Relaxed structures from a DFT study of O on F's site in CaF2 (Fm-3m)

They can include metastable forms and reference structures, such as a clean host or a free molecule. Learned potentials proposed many of the starting structures, and made any amorphous part.

A periodic cell (Ca40F79O, net moment 1 μB), relaxed in r2SCAN:
120
Lattice="-5.4383 8.1575 8.1575 -8.1575 8.1575 -5.4383 -8.1575 -5.4383 8.1575" pbc="T T T"
F -6.803 6.797 -4.076
F -6.803 4.081 -1.36
F -4.08 4.084 -1.363
F -9.636 6.796 -1.361
F -6.848 6.798 -1.359
F -9.521 9.514 -1.37
Ca -8.158 2.716 0.004
Ca -2.719 2.729 -0.012
Ca -10.907 5.399 0.039
Ca -5.449 5.44 -0.002
Ca -8.185 8.156 -0.001
Ca -10.872 10.889 0
F -4.092 1.376 1.344
F -1.364 1.374 1.344
F -6.795 1.359 1.362
F -12.25 4.063 1.376
F -9.521 4.063 1.374
F -6.804 4.082 1.359
F -4.083 4.084 1.355
F -12.237 6.799 1.421
F -9.521 6.787 1.357
F -6.805 6.799 1.355
F -12.223 9.534 1.376
F -9.516 9.518 1.36
F -12.235 12.243 1.363
Ca -8.129 -0.003 2.721
Ca -2.75 0.039 2.68
Ca -10.876 2.707 2.729
Ca -5.442 2.732 2.721
Ca -13.6 5.44 2.732
Ca -8.161 5.439 2.72
Ca -10.872 8.158 2.732
Ca -13.593 10.887 2.73
F -6.679 -1.358 4.081
O -4.079 -1.359 4.08
F -12.238 1.356 4.084
F -9.512 1.354 4.081
F -6.796 1.362 4.091
F -4.079 1.421 4.08
F -14.962 4.078 4.082
F -12.241 4.074 4.084
F -9.519 4.076 4.083
F -6.801 4.083 4.08
F -4.079 4.103 4.079
F -14.959 6.799 4.083
F -12.237 6.798 4.104
F -9.515 6.798 4.072
F -6.798 6.8 4.075
F -14.951 9.516 4.084
F -12.235 9.52 4.085
F -9.512 9.522 4.079
F -14.956 12.239 4.082
F -12.235 12.243 4.086
F -14.957 14.967 4.077
Ca -8.129 -2.717 5.436
Ca -10.87 -0.002 5.436
Ca -13.607 2.717 5.44
Ca -8.157 2.722 5.44
Ca -16.318 5.439 5.439
Ca -10.878 5.436 5.439
Ca -5.437 5.444 5.437
Ca -13.595 8.156 5.444
Ca -8.153 8.163 5.434
Ca -16.311 10.864 5.442
Ca -10.876 10.881 5.439
Ca -13.622 13.599 5.442
Ca -5.408 0.04 5.478
F -6.795 -4.076 6.797
F -9.512 -1.358 6.792
F -6.796 -1.348 6.8
F -12.254 1.356 6.794
F -9.521 1.357 6.796
F -6.797 1.376 6.814
F -14.963 4.074 6.8
F -12.24 4.074 6.795
F -9.518 4.077 6.796
F -6.794 4.084 6.797
F -17.673 6.791 6.798
F -14.956 6.794 6.8
F -12.239 6.795 6.806
F -9.516 6.8 6.773
F -6.796 6.805 6.795
F -17.673 9.492 6.8
F -14.953 9.514 6.805
F -12.236 9.52 6.799
F -9.514 9.52 6.792
F -17.674 12.176 6.798
F -14.957 12.234 6.81
Ca -10.879 2.71 8.149
Ca -8.154 5.442 8.145
Ca -10.879 8.156 8.146
Ca -8.158 -5.435 8.155
Ca -8.157 0.001 8.16
Ca -13.598 5.433 8.157
Ca -16.311 8.153 8.163
Ca -19.037 10.865 8.156
F -9.519 -1.356 9.515
F -12.24 1.356 9.513
F -9.518 1.358 9.515
F -14.961 4.074 9.512
F -12.235 4.065 9.503
F -9.503 4.064 9.502
F -17.67 6.798 9.522
F -14.948 6.795 9.522
F -12.233 6.786 9.519
F -9.516 6.798 9.457
F -20.393 9.518 9.52
F -17.672 9.511 9.52
F -14.948 9.507 9.525
Ca -10.847 5.4 10.838
Ca -10.878 0 10.875
Ca -13.598 2.718 10.871
Ca -16.304 5.438 10.877
Ca -19.034 8.158 10.881
F -12.239 1.368 12.233
F -14.948 4.084 12.233
F -12.233 4.081 12.225
F -17.657 6.797 12.236
F -14.907 6.798 12.236
F -14.948 4.086 14.946

A periodic cell (Ca40F79O, charge -1), relaxed in r2SCAN:
120
Lattice="-5.4383 8.1575 8.1575 -8.1575 8.1575 -5.4383 -8.1575 -5.4383 8.1575" pbc="T T T"
F -6.807 6.805 -4.081
Ca -8.159 5.442 -2.715
F -6.807 4.075 -1.352
F -4.082 4.057 -1.353
F -9.495 6.804 -1.353
F -6.793 6.796 -1.361
F -9.507 9.519 -1.359
Ca -8.16 2.701 0.019
Ca -2.723 2.716 0.006
Ca -10.867 5.443 0.001
Ca -5.422 5.431 -0.014
Ca -8.144 8.174 0.017
Ca -10.857 10.878 0.023
F -12.234 4.094 1.349
F -4.077 1.348 1.375
F -6.798 1.358 1.36
F -1.356 1.357 1.364
F -9.513 4.082 1.358
F -6.796 4.077 1.362
F -4.084 4.067 1.371
F -12.222 6.807 1.36
F -9.507 6.798 1.363
F -6.791 6.791 1.354
F -12.232 9.525 1.369
F -9.512 9.516 1.359
F -12.242 12.236 1.364
Ca -2.71 0 2.725
Ca -10.88 2.724 2.717
Ca -5.452 2.696 2.727
Ca -13.609 5.445 2.697
Ca -8.152 5.437 2.718
Ca -10.857 8.18 2.722
Ca -13.602 10.879 2.722
F -6.686 -1.363 4.076
F -4.029 -1.362 4.077
F -12.24 1.365 4.058
F -6.794 1.353 4.099
F -4.064 1.36 4.089
F -9.519 1.469 4.076
F -14.953 4.081 4.077
F -12.242 4.09 4.068
F -9.518 4.125 4.076
F -6.797 4.062 4.08
F -4.079 4.07 4.088
F -14.954 6.798 4.063
F -12.237 6.806 4.071
F -9.517 6.813 4.077
F -6.798 6.751 4.08
F -14.958 9.521 4.086
F -12.242 9.521 4.079
F -9.521 9.524 4.102
F -14.975 12.239 4.083
F -12.285 12.24 4.083
F -14.956 14.957 4.078
Ca -10.798 -0.082 5.357
Ca -5.432 -0.001 5.438
Ca -13.58 2.704 5.431
Ca -8.161 2.716 5.436
Ca -16.309 5.437 5.438
Ca -10.88 5.446 5.43
Ca -5.441 5.431 5.438
Ca -13.598 8.157 5.432
Ca -8.161 8.16 5.442
Ca -16.322 10.876 5.44
Ca -10.882 10.878 5.444
F -6.798 -4.079 6.797
F -6.794 -1.34 6.792
F -12.238 1.358 6.797
F -9.499 1.358 6.797
F -6.788 1.371 6.81
F -14.948 4.072 6.792
F -12.23 4.079 6.781
F -9.519 4.081 6.794
F -6.8 4.085 6.803
F -17.675 6.796 6.814
F -14.956 6.798 6.752
F -12.239 6.8 6.79
F -9.527 6.791 6.803
F -6.804 6.794 6.8
F -17.684 9.522 6.792
F -14.961 9.519 6.795
F -12.251 9.511 6.799
F -9.537 9.503 6.819
F -17.669 12.237 6.796
F -14.956 12.235 6.8
F -9.519 -1.363 6.908
Ca -8.16 -5.42 8.14
Ca -10.877 2.698 8.137
Ca -8.161 -0.003 8.155
Ca -13.594 5.435 8.153
Ca -8.164 5.439 8.157
Ca -16.319 8.16 8.16
Ca -10.897 8.154 8.177
Ca -19.054 10.895 8.155
F -14.956 6.797 9.406
F -12.23 1.342 9.518
F -9.519 1.355 9.52
F -14.933 4.077 9.516
F -12.224 4.058 9.497
F -9.517 4.07 9.509
F -17.678 6.821 9.525
F -12.234 6.773 9.513
F -9.512 6.796 9.519
F -20.408 9.517 9.512
F -17.695 9.537 9.504
F -14.978 9.52 9.515
F -9.518 -1.363 9.564
Ca -10.88 -0.009 10.885
Ca -13.595 2.714 10.874
Ca -10.876 5.434 10.873
Ca -19.039 8.162 10.879
Ca -16.234 5.521 10.96
Ca -13.678 8.074 10.958
F -12.239 1.351 12.239
F -14.956 3.967 12.236
F -12.234 4.074 12.212
F -17.788 6.803 12.242
O -14.956 6.798 12.237
Ca -13.678 5.519 13.513
F -14.978 4.076 14.959
